Relaxed structures from a DFT study of an ordered monolayer of the phosphonic acid C12H11O3P (R-PO(OH)2 → RPO3H* + H*, R = biphenyl-4-yl, H* on a surface anion) on bare monoclinic HfO2(-111)

They can include metastable forms, forms that only their symmetry keeps from distorting, and reference structures, such as a clean host or a free molecule. Many lattices were held, and may come from another functional. Learned potentials proposed many of the starting structures, and made any amorphous part.

A slab (24 C, 22 H, 12 Hf, 30 O and 2 P atoms), relaxed in rev-vdW-DF2 with the first 12 atoms held:
90
Lattice="6.2653 3.6776 0 -5.6051 3.6776 0 0 0 42" pbc="T T F"
O -3.946 3.174 1
O 4.985 4.093 1.448
O -1.22 4.177 1.553
Hf -2.428 2.306 1.904
O 2.559 4.306 1.949
O 1.771 1.988 2.136
Hf 3.791 2.556 2.16
Hf 0.645 3.773 2.445
Hf -5.026 3.994 2.425
O 0.221 5.776 2.943
O -0.571 2.208 3.154
O -3.358 3.061 3.492
O 3.732 2.912 4.128
O 1.038 3.845 4.503
O 0.237 0.277 4.74
Hf -0.119 5.705 5.044
O -1.395 4.103 5.201
Hf -0.279 2.263 5.29
Hf -3.341 3.497 5.488
O -2.214 1.678 5.574
Hf 2.782 3.786 5.759
O 1.791 1.826 6.061
O 1.619 5.602 6.274
O 4.488 2.867 6.622
O -0.225 2.747 7.304
O -3.007 3.528 7.65
O 2.462 3.729 7.88
Hf 1.459 1.738 8.175
O 0.219 0.142 8.444
Hf 1.98 5.695 8.468
Hf 4.503 3.174 8.638
O 0.069 5.121 8.741
Hf -1.243 3.583 8.895
O -2.152 1.585 9.068
O -2.365 5.351 9.225
O 0.44 2.642 9.776
H -2.057 1.432 10.049
H 0.532 2.046 10.561
O 2.072 5.905 10.555
O 4.678 3.598 10.86
O -1.948 3.298 11.002
O 1.512 0.92 11.437
P -3.453 3.214 11.479
H -1.269 4.425 11.736
H 2.171 2.052 11.917
P 4.193 2.962 12.162
O 2.643 2.929 12.297
O -0.861 5.175 12.313
H -0.143 1.512 12.713
H 1.208 4.886 12.757
C -3.512 2.64 13.174
C 1.778 5.386 13.532
C 4.795 3.772 13.641
C -0.487 1.086 13.651
H -1.957 3.952 13.942
C -2.748 3.24 14.189
C 0.089 1.499 14.85
H 0.883 2.248 14.804
H 3.536 2.525 14.881
C 4.326 3.281 14.869
C 1.517 5.109 14.869
H 0.727 4.392 15.103
C -2.994 2.934 15.522
C 2.237 5.729 15.9
C -0.324 0.968 16.085
C 4.877 3.724 16.063
H -2.388 3.423 16.289
H 2.154 2.074 16.416
H -0.082 4.702 16.941
H 4.503 3.305 16.997
C 1.909 5.483 17.321
C 0.36 1.305 17.356
C 1.661 1.845 17.362
C 0.657 4.958 17.704
H -2.463 2.52 18.093
C 2.82 5.794 18.345
H 3.357 2.48 18.532
C -0.23 1.03 18.605
C 2.346 2.068 18.554
H 5.028 4.295 18.654
C 0.328 4.774 19.045
H -0.649 4.362 19.309
C 2.5 5.595 19.687
C 0.447 1.272 19.797
C 1.746 1.782 19.779
C 1.249 5.093 20.045
H -3.031 2.171 20.457
H -0.042 1.042 20.748
H 2.284 1.966 20.713
H 0.994 4.941 21.097

A slab (24 C, 22 H, 12 Hf, 30 O and 2 P atoms), relaxed in rev-vdW-DF2 with the first 12 atoms held:
90
Lattice="6.2653 3.6776 0 -5.6051 3.6776 0 0 0 42" pbc="T T F"
O -3.946 3.174 1
O 4.985 4.093 1.448
O -1.22 4.177 1.553
Hf -2.428 2.306 1.904
O 2.559 4.306 1.949
O 1.771 1.988 2.136
Hf 3.791 2.556 2.16
Hf 0.645 3.773 2.445
Hf -5.026 3.994 2.425
O 0.221 5.776 2.943
O -0.571 2.208 3.154
O -3.358 3.061 3.492
O 3.732 2.897 4.133
O 1.037 3.858 4.507
O 0.224 0.255 4.742
Hf -0.125 5.706 5.06
O -1.393 4.096 5.208
Hf -0.286 2.255 5.274
O -2.224 1.671 5.547
Hf -3.333 3.492 5.483
Hf 2.79 3.763 5.768
O 1.769 1.819 6.001
O 1.637 5.595 6.3
O 4.476 2.859 6.648
O -0.242 2.671 7.304
O -3.013 3.665 7.66
O 2.369 3.608 7.882
Hf 1.412 1.713 8.122
Hf 1.964 5.624 8.426
O -5.388 3.763 8.488
Hf 4.505 3.281 8.691
O -2.247 1.567 8.758
O -0.002 5.056 8.753
Hf -1.276 3.439 8.944
O -2.46 5.352 9.461
O 0.425 2.505 9.818
H 2.932 1.877 10.41
H 0.259 1.845 10.525
O 2.004 5.583 10.603
O 4.72 3.611 10.826
O -1.963 3.036 10.934
H 0.511 5.204 11.35
P -3.36 2.794 11.489
O -4.106 4.187 11.545
O -0.318 5.086 11.905
H 2.105 1.255 11.96
P 4.454 2.757 12.072
O 2.999 2.359 12.252
H -0.159 1.506 12.712
H 1.5 4.289 12.954
C -3.334 2.223 13.182
C -0.335 0.934 13.62
C 5.059 3.517 13.59
C 2.063 4.907 13.647
H -1.834 3.676 13.758
C -2.549 2.925 14.112
C 0.309 1.301 14.797
H 1.034 2.115 14.752
C 4.743 2.896 14.807
H -1.564 5.734 14.816
C 1.917 4.694 15.011
H 1.203 3.942 15.349
C -2.667 2.666 15.473
C 0.033 0.658 16.016
C 5.324 3.321 15.997
C 2.656 5.415 15.958
H -2.043 3.226 16.173
H 2.491 1.832 16.274
H -0.541 6.486 16.921
C 2.038 1.577 17.234
H 0.412 4.413 17.159
C 0.755 0.997 17.266
C 2.415 5.217 17.404
C 1.19 4.696 17.872
H -1.92 2.284 18.039
C 2.754 1.809 18.408
H 3.748 2.257 18.361
C 3.383 5.56 18.361
C 0.213 0.693 18.53
H 5.484 3.93 18.602
C 0.938 4.549 19.232
C 2.2 1.498 19.649
H -0.025 4.147 19.562
C 0.917 0.95 19.703
C 3.144 5.387 19.724
C 1.918 4.889 20.168
H -2.344 1.979 20.444
H 2.761 1.693 20.566
H 0.465 0.701 20.667
H 1.727 4.764 21.237

A slab (24 C, 22 H, 12 Hf, 30 O and 2 P atoms), relaxed in rev-vdW-DF2 with the first 12 atoms held:
90
Lattice="6.2653 3.6776 0 -5.6051 3.6776 0 0 0 42" pbc="T T F"
O -3.946 3.174 1
O 4.985 4.093 1.448
O -1.22 4.177 1.553
Hf -2.428 2.306 1.904
O 2.559 4.306 1.949
O 1.771 1.988 2.136
Hf 3.791 2.556 2.16
Hf 0.645 3.773 2.445
Hf -5.026 3.994 2.425
O 0.221 5.776 2.943
O -0.571 2.208 3.154
O -3.358 3.061 3.492
O 3.719 2.873 4.123
O 1.027 3.833 4.508
O 0.243 0.279 4.736
Hf -0.114 5.705 5.039
Hf -0.288 2.255 5.326
O -1.377 4.099 5.277
O -2.23 1.675 5.5
Hf -3.333 3.479 5.483
Hf 2.78 3.792 5.734
O 1.798 1.811 6.067
O 1.628 5.605 6.258
O 4.522 2.958 6.57
O -0.318 2.547 7.395
O -2.997 3.443 7.694
O 2.471 3.725 7.84
Hf 1.457 1.65 8.14
O -5.369 3.746 8.518
O -0.009 5.025 8.454
Hf 1.944 5.635 8.473
Hf 4.506 3.173 8.575
Hf -1.281 3.566 9.055
O -2.362 5.391 9.135
O -2.245 1.501 9.366
O 0.484 2.425 9.835
H 3.843 5.157 10.335
H 0.982 3.02 10.436
O 1.594 5.249 10.526
O 5.046 3.019 10.783
O -2.975 3.512 10.758
O -0.634 4.22 11.093
H 0.325 1.303 11.237
H 3.595 2.509 11.324
P 0.253 5.458 11.274
O 2.708 2.284 11.762
P -3.321 4.439 11.899
O 0.715 0.914 12.076
H 2.294 4.219 12.806
H -1.317 2.453 12.965
C 0.599 5.536 13.031
C -2.807 3.919 13.534
C 1.644 4.739 13.51
H 4.578 3.169 13.609
C -1.823 2.958 13.791
C -0.217 6.2 13.957
H 1.448 1.678 14.431
C -3.407 4.582 14.616
C 1.847 4.576 14.874
C -1.484 2.639 15.107
H 2.676 3.942 15.191
H -0.738 1.857 15.263
C -0.004 6.034 15.324
C 1.018 5.199 15.822
C -3.05 4.269 15.921
H -0.668 6.56 16.014
C -2.096 3.274 16.206
H -3.533 4.821 16.729
H 2.86 3.561 17.041
H -0.145 1.563 17.141
C 1.212 4.96 17.275
C -1.784 2.908 17.612
C 2.201 4.071 17.745
C -0.755 2.003 17.933
H -0.381 6.281 17.937
C 0.4 5.581 18.241
H -3.345 4.136 18.491
C -2.526 3.442 18.683
C 2.363 3.81 19.102
C -0.488 1.649 19.255
H 3.141 3.113 19.427
H 0.313 0.939 19.47
C 0.561 5.321 19.601
C -2.259 3.091 20.003
C 1.541 4.433 20.042
C -1.237 2.189 20.299
H -0.096 5.815 20.323
H -2.866 3.519 20.806
H 1.661 4.225 21.108
H -1.025 1.91 21.334

A slab (12 C, 11 H, 12 Hf, 27 O and 1 P atoms), relaxed in rev-vdW-DF2 with the first 12 atoms held:
63
Lattice="6.2653 3.6776 0 -5.6051 3.6776 0 0 0 42" pbc="T T F"
O -3.946 3.174 1
O 4.985 4.093 1.448
O -1.22 4.177 1.553
Hf -2.428 2.306 1.904
O 2.559 4.306 1.949
O 1.771 1.988 2.136
Hf 3.791 2.556 2.16
Hf 0.645 3.773 2.445
Hf -5.026 3.994 2.425
O 0.221 5.776 2.943
O -0.571 2.208 3.154
O -3.358 3.061 3.492
O 3.72 2.886 4.123
O 1.029 3.829 4.505
O 0.244 0.278 4.737
Hf -0.122 5.709 5.051
Hf -0.278 2.252 5.299
O -1.38 4.098 5.266
O -2.22 1.676 5.507
Hf -3.334 3.476 5.485
Hf 2.786 3.792 5.743
O 1.805 1.812 6.075
O 1.628 5.596 6.256
O 4.496 2.944 6.586
O -0.286 2.589 7.361
O -3 3.431 7.686
O 2.485 3.745 7.883
Hf 1.459 1.645 8.156
O -0.025 5.085 8.41
O -5.407 3.769 8.461
Hf 1.92 5.664 8.488
Hf 4.447 3.184 8.63
Hf -1.199 3.575 8.945
O -2.402 5.319 9.204
O -2.303 1.641 9.451
O 0.471 2.486 9.764
H 3.99 5.095 10.408
O 1.514 5.454 10.555
H 0.756 2.763 10.651
O 4.955 3.119 10.711
O -0.734 4.266 11.013
P 0.1 5.547 11.232
H 2.489 5.236 12.893
C 0.395 5.761 12.988
H 3.955 2.663 13.406
C 1.662 5.535 13.541
C -0.654 6.17 13.825
C 1.877 5.72 14.905
C -0.434 6.357 15.186
H 2.88 5.575 15.314
H 4.34 2.978 15.83
C 0.836 6.139 15.751
C 1.077 6.36 17.193
H -0.844 0.76 17.319
H 2.398 4.661 17.418
C 6.069 3.751 17.87
C 1.935 5.515 17.918
C 0.044 0.291 19.226
C 2.174 5.732 19.274
H -0.43 1.137 19.729
H 2.836 5.056 19.821
C -4.705 3.122 19.934
H -4.516 3.294 20.995

A slab (12 C, 11 H, 12 Hf, 27 O and 1 P atoms), relaxed in rev-vdW-DF2 with the first 12 atoms held:
63
Lattice="6.2653 3.6776 0 -5.6051 3.6776 0 0 0 42" pbc="T T F"
O -3.946 3.174 1
O 4.985 4.093 1.448
O -1.22 4.177 1.553
Hf -2.428 2.306 1.904
O 2.559 4.306 1.949
O 1.771 1.988 2.136
Hf 3.791 2.556 2.16
Hf 0.645 3.773 2.445
Hf -5.026 3.994 2.425
O 0.221 5.776 2.943
O -0.571 2.208 3.154
O -3.358 3.061 3.492
O 3.731 2.911 4.136
O 1.038 3.846 4.506
O 0.233 0.272 4.739
Hf -0.128 5.709 5.069
O -1.394 4.101 5.206
Hf -0.277 2.258 5.269
Hf -3.346 3.496 5.472
O -2.212 1.681 5.568
Hf 2.792 3.779 5.778
O 1.784 1.83 6.056
O 1.631 5.595 6.285
O 4.477 2.87 6.654
O -0.217 2.729 7.298
O -3.023 3.583 7.597
O 2.418 3.684 7.927
Hf 1.491 1.714 8.171
O 0.205 0.172 8.42
Hf 1.997 5.699 8.463
Hf 4.471 3.247 8.721
O 0.06 5.078 8.724
Hf -1.278 3.504 8.791
O -2.24 1.642 9.075
O -2.396 5.285 9.316
O 0.387 2.583 9.957
H 0.919 3.302 10.359
O 1.872 6.024 10.56
O 5.046 3.268 10.754
H 0.536 1.393 11.391
P 0.769 6.644 11.438
O 0.667 0.648 12.054
H -1.712 5.696 12.45
C 0.419 5.455 12.732
C -0.929 5.133 12.962
H 2.477 4.907 13.165
C 1.42 4.686 13.35
C -1.265 4.057 13.777
H -2.319 3.787 13.884
C 1.074 3.621 14.18
C -0.275 3.274 14.397
H 1.036 0.9 14.614
H 1.867 3.044 14.663
C 0.128 0.934 15.218
C -0.663 2.097 15.206
C -1.862 2.094 15.942
H 0.996 6.252 15.893
C 0.385 7.158 15.926
H -2.479 2.996 15.976
C 4.791 3.487 16.642
C 4.003 4.641 16.653
H 3.071 4.663 17.224
H -1.132 6.275 17.191

A slab (12 C, 11 H, 12 Hf, 27 O and 1 P atoms), relaxed in rev-vdW-DF2 with the first 12 atoms held:
63
Lattice="6.2653 3.6776 0 -5.6051 3.6776 0 0 0 42" pbc="T T F"
O -3.946 3.174 1
O 4.985 4.093 1.448
O -1.22 4.177 1.553
Hf -2.428 2.306 1.904
O 2.559 4.306 1.949
O 1.771 1.988 2.136
Hf 3.791 2.556 2.16
Hf 0.645 3.773 2.445
Hf -5.026 3.994 2.425
O 0.221 5.776 2.943
O -0.571 2.208 3.154
O -3.358 3.061 3.492
O 3.741 2.919 4.12
O 1.033 3.862 4.499
O 0.224 0.27 4.74
Hf -0.105 5.707 5.028
O -1.386 4.095 5.184
Hf -0.285 2.262 5.307
Hf -3.329 3.51 5.491
O -2.206 1.676 5.607
Hf 2.757 3.793 5.733
O 1.779 1.833 6.004
O 1.642 5.618 6.274
O 4.429 2.804 6.592
O -0.201 2.75 7.344
O -2.933 3.668 7.694
O 2.42 3.684 7.832
Hf 1.455 1.742 8.138
O 0.179 0.15 8.155
Hf 4.527 3.279 8.506
Hf 2.022 5.715 8.463
O 0.057 5.156 8.864
O -2.199 1.523 9.002
Hf -1.214 3.472 9.038
O -2.396 5.491 9.484
O 0.498 2.501 9.812
O -4.15 2.918 10.308
H 2.87 1.803 10.455
H 0.727 2.164 10.719
O -1.767 3.328 11.052
P -3.258 3.461 11.481
O 1.999 1.243 11.753
H 0.526 6.331 12.658
C 2.663 5.977 12.799
H -1.553 1.689 13.137
C 1.317 5.723 13.109
C 3.661 5.175 13.369
C 0.975 4.662 13.938
H -0.08 4.438 14.114
C 3.312 4.119 14.213
C 1.964 3.824 14.488
H -2.458 5.063 14.508
H 4.102 3.51 14.661
C 2.301 1.443 15.197
C 1.574 2.643 15.289
H -3.131 3.06 15.807
C -3.694 3.991 15.914
C 0.44 2.674 16.121
H -0.131 3.6 16.225
C -4.824 4.035 16.734
C 0.048 1.542 16.836
H 1.132 6.824 17.289
H -0.833 1.588 17.48
